Relaxed structures from a DFT study of W on Ru's site at the top of the slip by 1/3[1-100] on (0001) in Ru (P63/mmc)

They can include metastable forms and reference structures, such as a clean host or a free molecule. Learned potentials proposed many of the starting structures, and made any amorphous part.

A guest at one site (Ru119W), relaxed in r2SCAN with the slip held:
120
Lattice="8.1128 -4.6839 0 0 9.3679 0 0 0.8743 21.4274" pbc="T T T"
Ru 5.409 -1.562 0.988
Ru 1.353 0.779 0.992
Ru 4.056 0.779 0.992
Ru 6.762 0.781 0.99
Ru 0 3.123 0.995
Ru 2.704 3.123 0.988
Ru 5.408 3.123 0.995
Ru 1.351 5.466 0.99
Ru 4.058 5.466 0.99
Ru 6.759 5.465 0.99
Ru 0 7.806 0.988
Ru 2.704 7.808 0.993
Ru 8.11 -3.118 3.125
Ru 4.052 -0.784 3.134
Ru 6.76 -0.782 3.138
Ru 2.704 1.562 3.145
Ru 5.412 1.566 3.125
Ru 1.344 3.903 3.126
Ru 4.064 3.903 3.126
Ru 6.761 3.902 3.138
Ru 0 6.246 3.136
Ru 2.704 6.246 3.138
Ru 5.408 6.246 3.136
Ru 1.356 8.584 3.134
Ru 2.704 3.13 5.239
Ru 5.408 -1.562 5.255
Ru 1.357 0.783 5.261
Ru 4.051 0.783 5.261
Ru 6.761 0.78 5.25
Ru 0.004 3.121 5.259
Ru 5.405 3.121 5.259
Ru 1.349 5.463 5.252
Ru 4.06 5.463 5.252
Ru 6.76 5.464 5.25
Ru 0.001 7.805 5.255
Ru 2.704 7.806 5.26
Ru 8.087 -3.117 7.351
Ru 4.045 -0.782 7.366
Ru 6.768 -0.778 7.357
W 2.704 1.558 7.428
Ru 5.435 1.567 7.351
Ru 8.106 1.561 7.367
Ru 1.332 3.902 7.355
Ru 4.077 3.902 7.355
Ru 6.754 3.906 7.357
Ru 2.704 6.237 7.355
Ru 5.415 6.245 7.367
Ru 1.364 8.586 7.366
Ru 6.778 -3.025 9.672
Ru 2.704 -0.681 9.675
Ru 5.41 -0.691 9.665
Ru 8.108 -0.68 9.669
Ru 1.318 1.648 9.685
Ru 4.091 1.648 9.685
Ru 6.743 1.658 9.672
Ru 2.704 3.988 9.65
Ru 5.413 4.004 9.669
Ru 8.111 3.993 9.665
Ru 1.373 6.341 9.662
Ru 4.035 6.341 9.662
Ru 5.406 -2.249 11.769
Ru 8.109 -2.242 11.784
Ru 1.352 0.088 11.779
Ru 4.057 0.088 11.779
Ru 6.758 0.094 11.774
Ru 2.704 2.436 11.769
Ru 5.412 2.442 11.784
Ru 1.355 4.777 11.766
Ru 4.053 4.777 11.766
Ru 6.763 4.778 11.774
Ru 0.003 7.119 11.769
Ru 2.704 7.119 11.776
Ru 6.758 -3.029 13.889
Ru 2.704 -0.687 13.895
Ru 5.408 -0.688 13.891
Ru 1.353 1.655 13.892
Ru 4.055 1.655 13.892
Ru 6.763 1.655 13.889
Ru 0.001 4 13.891
Ru 2.704 3.997 13.888
Ru 5.407 4 13.891
Ru 1.351 6.337 13.888
Ru 4.058 6.337 13.888
Ru 0 8.68 13.891
Ru 5.409 -2.249 16.036
Ru 1.352 0.093 16.034
Ru 4.057 0.093 16.034
Ru 6.76 0.093 16.034
Ru 0 2.437 16.032
Ru 2.704 2.435 16.033
Ru 5.409 2.437 16.032
Ru 1.351 4.778 16.033
Ru 4.057 4.778 16.033
Ru 6.761 4.777 16.034
Ru 0 7.119 16.036
Ru 2.704 7.12 16.034
Ru 6.761 -3.029 18.166
Ru 2.704 -0.686 18.166
Ru 5.408 -0.687 18.166
Ru 1.354 1.656 18.165
Ru 4.055 1.656 18.165
Ru 6.76 1.655 18.166
Ru 0 3.997 18.166
Ru 2.704 3.996 18.163
Ru 5.408 3.997 18.166
Ru 1.352 6.338 18.166
Ru 4.056 6.338 18.166
Ru 0 8.681 18.166
Ru 5.409 -2.248 20.287
Ru 1.354 0.093 20.287
Ru 4.055 0.093 20.287
Ru 6.762 0.093 20.287
Ru 0.001 2.436 20.286
Ru 2.704 2.437 20.296
Ru 5.408 2.436 20.286
Ru 1.351 4.777 20.287
Ru 4.058 4.777 20.287
Ru 6.76 4.777 20.287
Ru 0 7.12 20.287
Ru 2.704 7.12 20.285

A guest at one site (Ru119W), relaxed in r2SCAN with the slip held:
120
Lattice="8.1128 -4.6839 0 0 9.3679 0 0 0.8743 21.4274" pbc="T T T"
Ru 5.408 -1.561 0.99
Ru 1.352 0.779 1.004
Ru 4.061 0.774 0.985
Ru 6.76 0.78 0.991
Ru 0.003 3.13 0.983
Ru 2.701 3.13 0.983
Ru 5.409 3.123 0.99
Ru 8.105 3.122 0.984
Ru 1.352 5.464 0.99
Ru 4.057 5.464 0.991
Ru 6.757 5.458 0.985
Ru 2.712 7.806 0.984
Ru 8.107 -3.12 3.128
Ru 4.056 -0.779 3.138
Ru 6.76 -0.783 3.137
Ru 2.71 1.564 3.128
Ru 5.407 1.562 3.138
Ru 1.352 3.903 3.136
Ru 4.057 3.901 3.137
Ru 6.761 3.905 3.138
Ru 0 6.246 3.136
Ru 2.704 6.246 3.136
Ru 5.41 6.246 3.138
Ru 1.352 8.581 3.133
Ru 5.408 -1.559 5.256
W 1.352 0.779 5.286
Ru 4.06 0.772 5.262
Ru 6.76 0.779 5.255
Ru 0.004 3.135 5.256
Ru 2.701 3.135 5.256
Ru 5.409 3.125 5.256
Ru 8.1 3.118 5.259
Ru 1.352 5.465 5.251
Ru 4.057 5.463 5.255
Ru 6.757 5.456 5.262
Ru 2.718 7.802 5.259
Ru 8.104 -3.111 7.382
Ru 4.049 -0.78 7.37
Ru 6.756 -0.775 7.359
Ru 2.713 1.573 7.382
Ru 5.408 1.563 7.362
Ru 1.352 3.909 7.361
Ru 4.061 3.909 7.359
Ru 6.768 3.904 7.37
Ru 0 6.238 7.358
Ru 2.704 6.238 7.358
Ru 5.409 6.247 7.362
Ru 1.352 8.559 7.375
Ru 6.75 -3.028 9.679
Ru 2.711 -0.679 9.678
Ru 5.408 -0.689 9.669
Ru 1.352 1.64 9.662
Ru 4.067 1.656 9.679
Ru 6.765 1.656 9.669
Ru 0.001 3.995 9.663
Ru 2.703 3.995 9.663
Ru 5.409 3.995 9.669
Ru 8.106 4.005 9.678
Ru 1.352 6.342 9.666
Ru 4.052 6.34 9.669
Ru 5.407 -2.248 11.773
Ru 1.352 0.095 11.776
Ru 4.057 0.094 11.775
Ru 6.763 0.093 11.77
Ru 0.002 2.436 11.773
Ru 2.702 2.436 11.773
Ru 5.41 2.436 11.773
Ru 1.352 4.778 11.769
Ru 4.054 4.777 11.77
Ru 6.76 4.778 11.775
Ru -0.001 7.119 11.772
Ru 2.705 7.119 11.772
Ru 6.761 -3.029 13.889
Ru 2.705 -0.688 13.891
Ru 5.409 -0.686 13.888
Ru 1.352 1.654 13.887
Ru 4.056 1.655 13.889
Ru 6.762 1.654 13.89
Ru 0 3.998 13.888
Ru 2.704 3.998 13.888
Ru 5.408 3.998 13.888
Ru 8.112 3.996 13.891
Ru 1.352 6.339 13.888
Ru 4.056 6.338 13.89
Ru 5.408 -2.248 16.033
Ru 1.352 0.095 16.034
Ru 4.056 0.094 16.033
Ru 6.761 0.094 16.033
Ru 0.001 2.435 16.032
Ru 2.703 2.435 16.032
Ru 5.409 2.436 16.033
Ru 1.352 4.777 16.032
Ru 4.056 4.777 16.033
Ru 6.761 4.778 16.033
Ru -0.001 7.12 16.033
Ru 2.705 7.12 16.033
Ru 6.762 -3.03 18.166
Ru 2.705 -0.686 18.165
Ru 5.408 -0.687 18.163
Ru 1.352 1.655 18.169
Ru 4.055 1.654 18.166
Ru 6.76 1.655 18.165
Ru 0.001 3.997 18.164
Ru 2.703 3.997 18.164
Ru 5.409 3.997 18.163
Ru 1.352 6.338 18.163
Ru 4.057 6.339 18.165
Ru -0.001 8.682 18.165
Ru 5.408 -2.248 20.284
Ru 1.352 0.095 20.29
Ru 4.056 0.093 20.287
Ru 6.76 0.095 20.283
Ru 0.001 2.436 20.289
Ru 2.703 2.436 20.289
Ru 5.409 2.436 20.284
Ru 1.352 4.776 20.286
Ru 4.057 4.779 20.283
Ru 6.761 4.777 20.287
Ru -0.001 7.119 20.284
Ru 2.705 7.119 20.284

A guest at one site (Ru119W), relaxed in r2SCAN with the slip held:
120
Lattice="8.1128 -4.6839 0 0 9.3679 0 0 0.8743 21.4274" pbc="T T T"
Ru 5.409 -1.56 0.991
Ru 1.344 0.776 0.985
Ru 4.064 0.776 0.985
Ru 6.759 0.779 0.99
Ru 0 3.123 0.992
Ru 2.704 3.131 0.985
Ru 5.409 3.123 0.992
Ru 1.353 5.465 0.991
Ru 4.055 5.465 0.991
Ru 6.762 5.463 0.99
Ru -0.001 7.808 0.991
Ru 2.704 7.805 0.99
Ru 8.103 -3.113 3.139
Ru 4.053 -0.794 3.139
Ru 6.761 -0.781 3.141
W 2.704 1.562 3.138
Ru 5.419 1.571 3.139
Ru 1.338 3.907 3.139
Ru 4.07 3.907 3.139
Ru 6.76 3.903 3.141
Ru 0 6.245 3.141
Ru 2.704 6.245 3.14
Ru 5.408 6.245 3.141
Ru 1.356 8.574 3.139
Ru 5.409 -1.559 5.261
Ru 1.346 0.775 5.268
Ru 4.063 0.775 5.268
Ru 6.759 0.779 5.263
Ru 0 3.124 5.262
Ru 2.704 3.13 5.264
Ru 5.408 3.124 5.262
Ru 1.354 5.465 5.261
Ru 4.054 5.465 5.261
Ru 6.763 5.463 5.263
Ru 0 7.809 5.261
Ru 2.704 7.805 5.26
Ru 2.704 1.566 7.349
Ru 8.101 -3.118 7.373
Ru 4.052 -0.789 7.376
Ru 6.761 -0.783 7.363
Ru 5.42 1.566 7.373
Ru 8.112 1.562 7.363
Ru 1.348 3.905 7.376
Ru 4.061 3.905 7.376
Ru 6.761 3.901 7.363
Ru 2.704 6.246 7.361
Ru 5.41 6.246 7.363
Ru 1.357 8.579 7.376
Ru 6.76 -3.03 9.667
Ru 2.704 -0.688 9.675
Ru 5.41 -0.686 9.671
Ru 1.354 1.653 9.665
Ru 4.055 1.653 9.665
Ru 6.762 1.654 9.667
Ru 0.001 3.999 9.669
Ru 2.704 3.994 9.668
Ru 5.408 3.999 9.669
Ru 8.112 3.998 9.671
Ru 1.352 6.34 9.667
Ru 4.057 6.34 9.667
Ru 5.408 -2.249 11.772
Ru 1.352 0.094 11.772
Ru 4.057 0.094 11.772
Ru 6.761 0.094 11.772
Ru 0.001 2.436 11.769
Ru 2.704 2.435 11.767
Ru 5.407 2.436 11.769
Ru 1.352 4.778 11.772
Ru 4.056 4.778 11.772
Ru 6.761 4.778 11.772
Ru 0 7.119 11.772
Ru 2.704 7.119 11.772
Ru 6.761 -3.029 13.887
Ru 2.704 -0.686 13.888
Ru 5.408 -0.687 13.888
Ru 1.354 1.656 13.888
Ru 4.055 1.656 13.888
Ru 6.76 1.655 13.887
Ru 0.001 3.996 13.888
Ru 2.704 3.995 13.888
Ru 5.408 3.996 13.888
Ru 1.351 6.339 13.888
Ru 4.057 6.339 13.888
Ru 0 8.681 13.888
Ru 5.409 -2.248 16.032
Ru 1.353 0.093 16.032
Ru 4.056 0.093 16.032
Ru 6.761 0.093 16.031
Ru 0.001 2.436 16.032
Ru 2.704 2.436 16.037
Ru 5.408 2.436 16.032
Ru 1.351 4.777 16.031
Ru 4.057 4.777 16.031
Ru 6.761 4.777 16.031
Ru 0 7.12 16.032
Ru 2.704 7.12 16.03
Ru 6.76 -3.029 18.161
Ru 2.704 -0.686 18.163
Ru 5.409 -0.687 18.162
Ru 1.353 1.655 18.164
Ru 4.056 1.655 18.164
Ru 6.761 1.655 18.161
Ru 0.001 3.996 18.164
Ru 2.704 3.997 18.165
Ru 5.407 3.996 18.164
Ru 1.351 6.34 18.162
Ru 4.057 6.34 18.162
Ru 0 8.68 18.162
Ru 5.409 -2.248 20.284
Ru 8.109 -2.243 20.28
Ru 1.355 0.088 20.28
Ru 4.053 0.088 20.28
Ru 6.761 0.093 20.285
Ru 2.704 2.436 20.297
Ru 5.412 2.441 20.28
Ru 1.346 4.778 20.28
Ru 4.063 4.778 20.28
Ru 6.761 4.777 20.285
Ru 0 7.12 20.284
Ru 2.704 7.119 20.284

A guest at one site (Ru119W), relaxed in r2SCAN with the slip held:
120
Lattice="8.1128 -4.6839 0 0 9.3679 0 0 0.8743 21.4274" pbc="T T T"
Ru 5.409 -1.562 0.994
W 1.352 0.781 0.991
Ru 4.067 0.771 0.994
Ru 6.761 0.781 0.994
Ru 0.004 3.136 0.995
Ru 2.701 3.136 0.995
Ru 5.408 3.122 0.994
Ru 8.1 3.119 0.994
Ru 1.352 5.465 0.994
Ru 4.056 5.464 0.994
Ru 6.75 5.455 0.994
Ru 2.717 7.803 0.994
Ru 8.106 -3.12 3.149
Ru 4.056 -0.78 3.141
Ru 6.76 -0.782 3.142
Ru 2.711 1.564 3.149
Ru 5.408 1.562 3.144
Ru 1.352 3.904 3.142
Ru 4.057 3.902 3.142
Ru 6.761 3.904 3.141
Ru 0 6.247 3.143
Ru 2.704 6.247 3.143
Ru 5.409 6.246 3.144
Ru 1.352 8.579 3.151
Ru 5.41 -1.561 5.261
Ru 1.352 0.78 5.256
Ru 4.059 0.775 5.267
Ru 6.761 0.779 5.263
Ru 0.003 3.129 5.266
Ru 2.701 3.129 5.266
Ru 5.408 3.123 5.261
Ru 8.105 3.122 5.267
Ru 1.352 5.467 5.26
Ru 4.056 5.463 5.263
Ru 6.758 5.459 5.267
Ru 2.712 7.806 5.267
Ru 4.055 -0.78 7.366
Ru 6.76 -0.781 7.367
Ru 0 1.564 7.365
Ru 2.705 1.564 7.365
Ru 5.409 1.561 7.368
Ru 8.112 1.561 7.366
Ru 1.352 3.905 7.364
Ru 4.057 3.903 7.367
Ru 6.763 3.904 7.366
Ru 2.705 6.245 7.366
Ru 5.408 6.245 7.368
Ru 1.352 8.582 7.363
Ru 6.76 -3.029 9.667
Ru 2.705 -0.686 9.667
Ru 5.409 -0.687 9.666
Ru 1.352 1.652 9.662
Ru 4.057 1.655 9.667
Ru 6.761 1.655 9.669
Ru 0 3.997 9.667
Ru 2.704 3.997 9.667
Ru 5.408 3.997 9.666
Ru 1.352 6.339 9.668
Ru 4.057 6.339 9.669
Ru -0.001 8.682 9.667
Ru 5.409 -2.248 11.769
Ru 1.352 0.094 11.771
Ru 4.056 0.094 11.77
Ru 6.762 0.093 11.769
Ru 0.002 2.435 11.769
Ru 2.703 2.435 11.769
Ru 5.408 2.436 11.769
Ru 1.352 4.777 11.769
Ru 4.056 4.777 11.769
Ru 6.761 4.778 11.77
Ru 0 7.12 11.77
Ru 2.705 7.12 11.77
Ru 6.761 -3.03 13.887
Ru 2.705 -0.686 13.886
Ru 5.409 -0.687 13.885
Ru 1.352 1.655 13.891
Ru 4.056 1.654 13.887
Ru 6.76 1.655 13.886
Ru 0.001 3.997 13.886
Ru 2.703 3.997 13.886
Ru 5.408 3.997 13.885
Ru 1.352 6.339 13.885
Ru 4.057 6.339 13.886
Ru -0.001 8.682 13.886
Ru 5.408 -2.248 16.029
Ru 1.352 0.093 16.032
Ru 4.056 0.093 16.03
Ru 6.76 0.095 16.028
Ru 0 2.436 16.031
Ru 2.704 2.436 16.031
Ru 5.409 2.436 16.029
Ru 8.112 2.435 16.029
Ru 1.352 4.777 16.029
Ru 4.057 4.779 16.028
Ru 6.761 4.777 16.03
Ru 2.705 7.119 16.029
Ru 6.757 -3.035 18.156
Ru 2.712 -0.687 18.156
Ru 5.41 -0.688 18.163
Ru 4.06 1.649 18.156
Ru 1.352 1.655 18.172
Ru 6.761 1.655 18.161
Ru 0.003 4.003 18.156
Ru 2.701 4.003 18.156
Ru 5.408 3.996 18.163
Ru 8.105 3.997 18.156
Ru 1.352 6.34 18.162
Ru 4.057 6.339 18.161
Ru 5.41 -2.247 20.285
Ru 8.106 -2.245 20.28
Ru 1.352 0.085 20.279
Ru 4.057 0.094 20.288
Ru 6.76 0.092 20.285
Ru 2.711 2.439 20.28
Ru 5.408 2.437 20.285
Ru 1.352 4.779 20.287
Ru 4.057 4.776 20.285
Ru 6.76 4.777 20.288
Ru 0.001 7.12 20.284
Ru 2.703 7.12 20.284

A guest at one site (Ru119W), relaxed in r2SCAN with the slip held:
120
Lattice="8.1128 -4.6839 0 0 9.3679 0 0 0.8743 21.4274" pbc="T T T"
Ru 5.409 -1.561 0.997
Ru 1.352 0.78 0.987
Ru 4.061 0.775 1.004
Ru 6.761 0.78 0.999
Ru 0.003 3.13 1.004
Ru 2.701 3.13 1.004
Ru 5.408 3.123 0.997
Ru 8.105 3.121 1.005
Ru 1.352 5.465 0.998
Ru 4.057 5.464 0.999
Ru 6.756 5.459 1.004
Ru 2.712 7.805 1.005
Ru 4.055 -0.78 3.143
Ru 6.76 -0.779 3.145
Ru 0.001 1.562 3.141
Ru 2.704 1.562 3.141
Ru 5.41 1.561 3.145
Ru 8.112 1.56 3.144
Ru 1.352 3.902 3.143
Ru 4.057 3.905 3.145
Ru 6.762 3.904 3.143
Ru 2.706 6.244 3.144
Ru 5.407 6.245 3.145
Ru 1.352 8.587 3.141
Ru 5.409 -1.561 5.261
Ru 1.352 0.781 5.256
Ru 4.055 0.78 5.259
Ru 6.76 0.781 5.26
Ru 0.001 3.123 5.26
Ru 2.704 3.123 5.26
Ru 5.409 3.123 5.261
Ru 1.352 5.465 5.26
Ru 4.057 5.464 5.26
Ru 6.762 5.464 5.259
Ru 0 7.806 5.259
Ru 2.705 7.806 5.259
Ru 4.056 -0.78 7.362
Ru 6.761 -0.78 7.363
Ru 0.002 1.56 7.364
Ru 2.702 1.56 7.364
Ru 5.408 1.561 7.362
Ru 1.352 3.905 7.362
Ru 4.056 3.904 7.363
Ru 6.761 3.904 7.362
Ru 0 6.245 7.361
Ru 2.705 6.245 7.361
Ru 5.409 6.245 7.362
Ru 1.352 8.587 7.362
Ru 6.76 -3.031 9.664
Ru 2.704 -0.685 9.663
Ru 5.409 -0.687 9.662
Ru 1.352 1.657 9.671
Ru 4.057 1.653 9.664
Ru 6.761 1.656 9.664
Ru 0.001 3.996 9.663
Ru 2.704 3.996 9.663
Ru 5.408 3.997 9.662
Ru 1.352 6.338 9.662
Ru 4.056 6.34 9.664
Ru 0.001 8.682 9.663
Ru 5.408 -2.248 11.765
Ru 1.352 0.094 11.769
Ru 4.056 0.094 11.766
Ru 6.76 0.094 11.764
Ru 0.001 2.435 11.769
Ru 2.704 2.435 11.769
Ru 5.409 2.436 11.765
Ru 1.352 4.777 11.766
Ru 4.057 4.778 11.764
Ru 6.761 4.778 11.766
Ru 0 7.119 11.765
Ru 2.704 7.119 11.765
Ru 6.757 -3.035 13.878
Ru 2.711 -0.686 13.878
Ru 5.409 -0.687 13.883
Ru 4.06 1.649 13.878
Ru 1.352 1.654 13.897
Ru 6.76 1.654 13.883
Ru 0.003 4.003 13.877
Ru 2.701 4.003 13.877
Ru 5.408 3.997 13.883
Ru 8.106 3.997 13.878
Ru 1.352 6.339 13.884
Ru 4.057 6.338 13.883
Ru 5.409 -2.247 16.029
Ru 8.106 -2.244 16.024
Ru 1.352 0.085 16.023
Ru 4.056 0.094 16.031
Ru 6.76 0.093 16.031
Ru 2.711 2.44 16.024
Ru 5.408 2.437 16.029
Ru 1.352 4.779 16.031
Ru 4.057 4.777 16.031
Ru 6.761 4.778 16.031
Ru 0.001 7.119 16.03
Ru 2.703 7.119 16.03
Ru 6.75 -3.038 18.166
Ru 2.717 -0.691 18.165
Ru 5.409 -0.687 18.167
Ru 4.067 1.646 18.166
W 1.352 1.655 18.164
Ru 6.761 1.655 18.166
Ru 0.004 4.01 18.166
Ru 2.701 4.01 18.166
Ru 5.408 3.997 18.167
Ru 8.1 3.993 18.165
Ru 1.352 6.34 18.168
Ru 4.056 6.339 18.166
Ru 5.409 -2.247 20.292
Ru 8.106 -2.245 20.298
Ru 1.352 0.085 20.298
Ru 4.056 0.094 20.291
Ru 6.76 0.092 20.291
Ru 2.711 2.439 20.298
Ru 5.408 2.437 20.292
Ru 1.352 4.779 20.291
Ru 4.057 4.776 20.291
Ru 6.761 4.778 20.291
Ru 0.001 7.12 20.292
Ru 2.703 7.12 20.292
